Relaxed point defects in BeIn2S4 (I-4)

Each is one defect in a periodic cell, named by the atoms that it adds and removes. Nearby atoms may have rearranged, and its site needn't be the most stable one. Unless it was free, the lattice is the bulk crystal's, which may come from another functional.

Zn in place of one In atom (Be8In15S32Zn, charge -1), relaxed in r2SCAN:
56
Lattice="-10.6478 0 0 0 -10.6478 0 -5.3239 -5.3239 11.041" pbc="T T T"
Be -10.637 -10.617 0.047
Be -5.325 -10.631 0.015
Be -5.321 -5.343 0.016
In -8.062 -8.018 0.076
In -2.585 -7.95 0.076
Be -10.658 -5.361 0.051
S -4.043 -9.544 1.333
S -6.603 -6.426 1.333
S -9.361 -4.214 1.333
S -4.05 -4.231 1.334
S -6.597 -1.091 1.331
S -1.287 -1.109 1.33
S -9.472 -9.505 1.405
S -1.172 -6.473 1.41
Zn -10.647 -7.992 2.767
In -5.324 -7.985 2.76
In -10.65 -2.661 2.759
In -5.324 -2.66 2.761
S -12.175 -9.153 4.128
S -9.127 -6.82 4.124
S -9.087 -12.042 4.195
S -3.749 -12.048 4.198
S -6.884 -9.255 4.199
S -3.767 -6.715 4.201
S -12.214 -3.927 4.197
S -6.902 -3.921 4.195
In -10.68 -10.573 5.433
In -10.617 -5.397 5.43
Be -13.289 -13.31 5.532
Be -8.007 -13.31 5.529
In -5.318 -10.646 5.516
Be -13.28 -8.001 5.502
Be -8.016 -7.972 5.499
In -5.331 -5.321 5.516
S -12.011 -12.185 6.821
S -6.719 -12.217 6.847
S -9.258 -9.088 6.846
S -3.917 -9.089 6.845
S -12.037 -6.881 6.847
S -6.732 -6.879 6.844
S -9.286 -3.785 6.817
S -3.931 -3.75 6.848
In -13.299 -10.665 8.282
In -8.003 -10.657 8.281
In -13.295 -5.311 8.28
In -8 -5.304 8.279
S -6.426 -14.713 9.725
S -14.872 -11.907 9.725
S -11.736 -9.392 9.724
S -6.42 -9.41 9.728
S -14.876 -6.563 9.726
S -9.563 -6.579 9.722
S -11.771 -14.686 9.753
S -9.527 -11.933 9.752
In -13.313 -7.977 11.026
In -7.984 -7.994 11.024

Zn in place of one In atom (Be8In15S32Zn, charge +1), loosely relaxed in r2SCAN:
56
Lattice="-10.6478 0 0 0 -10.6478 0 -5.3239 -5.3239 11.041" pbc="T T T"
In -7.982 -2.666 0.019
In -2.669 -2.653 0.019
Be -5.352 -10.679 0.069
Be -5.293 -5.29 0.067
S -9.99 -8.791 1.14
S -0.674 -7.157 1.141
S -9.365 -4.263 1.337
S -1.28 -1.056 1.33
S -4.065 -9.593 1.381
S -6.578 -6.373 1.379
S -4.013 -4.227 1.383
S -6.636 -1.092 1.382
In -10.649 -2.66 2.741
In -5.323 -7.984 2.79
In -5.328 -2.662 2.802
Zn -10.633 -8.013 3.4
S -9.066 -12.049 4.16
S -3.753 -12.031 4.21
S -12.235 -9.274 4.235
S -6.913 -9.253 4.187
S -9.06 -6.709 4.227
S -3.732 -6.718 4.188
S -12.234 -3.924 4.154
S -6.9 -3.944 4.21
Be -13.301 -13.307 5.523
In -10.63 -10.671 5.507
In -5.331 -10.637 5.523
Be -13.316 -7.99 5.549
Be -7.974 -7.985 5.546
In -10.668 -5.311 5.489
In -5.317 -5.336 5.521
Be -7.995 -2.671 5.523
S -6.712 -12.226 6.847
S -9.308 -3.741 6.841
S -3.938 -3.746 6.844
S -11.997 -12.237 6.852
S -9.254 -9.096 6.864
S -3.968 -9.036 6.864
S -12.034 -6.877 6.864
S -6.682 -6.931 6.866
In -13.202 -10.549 8.179
In -8.101 -5.416 8.176
In -7.973 -10.665 8.273
In -13.316 -5.301 8.267
S -6.506 -14.76 9.544
S -14.796 -11.853 9.55
S -11.708 -9.358 9.747
S -9.593 -6.607 9.748
S -11.769 -14.724 9.785
S -9.533 -11.89 9.781
S -6.437 -9.463 9.807
S -14.856 -6.504 9.8
In -8.076 -13.482 10.935
In -13.221 -13.127 10.937
Be -15.778 -10.661 10.935
Be -5.526 -5.317 10.919

Zn in place of one In atom (Be8In15S32Zn, atomic moments summing to 0.7 μB), relaxed in r2SCAN:
56
Lattice="-10.6478 0 0 0 -10.6478 0 -5.3239 -5.3239 11.041" pbc="T T T"
Be -10.642 -10.626 0.033
Be -5.319 -10.638 0.02
In -8.036 -8.01 0.046
In -2.608 -7.959 0.046
Be -10.652 -5.352 0.038
Be -5.327 -5.336 0.019
S -4.032 -9.547 1.344
S -6.615 -6.42 1.342
S -9.362 -4.226 1.338
S -4.042 -4.236 1.338
S -6.604 -1.086 1.337
S -1.291 -1.096 1.334
S -9.435 -9.525 1.377
S -1.208 -6.454 1.383
Zn -10.639 -7.989 2.592
In -10.651 -2.66 2.743
In -5.322 -2.66 2.74
In -5.325 -7.982 2.751
S -9.067 -12.056 4.178
S -3.755 -12.025 4.199
S -6.895 -9.256 4.187
S -12.045 -9.069 4.184
S -9.252 -6.898 4.185
S -3.755 -6.714 4.19
S -12.234 -3.912 4.181
S -6.895 -3.943 4.194
Be -13.294 -13.301 5.528
In -10.618 -10.637 5.483
In -5.339 -10.64 5.524
Be -13.294 -7.963 5.519
Be -8.002 -8.011 5.517
In -10.684 -5.335 5.483
In -5.312 -5.328 5.522
Be -8.003 -2.673 5.523
S -12.018 -12.188 6.829
S -6.719 -12.226 6.849
S -3.911 -9.087 6.834
S -6.74 -6.881 6.832
S -9.28 -3.781 6.824
S -3.931 -3.746 6.848
S -9.256 -9.096 6.871
S -12.041 -6.875 6.877
In -13.3 -10.655 8.292
In -7.987 -10.671 8.304
In -13.313 -5.301 8.309
In -8 -5.312 8.289
S -11.75 -14.688 9.747
S -6.423 -14.71 9.717
S -14.875 -11.91 9.719
S -9.545 -11.929 9.748
S -11.736 -9.384 9.727
S -6.412 -9.398 9.726
S -14.888 -6.578 9.726
S -9.562 -6.586 9.725
In -13.315 -7.978 11.033
In -7.982 -7.993 11.029
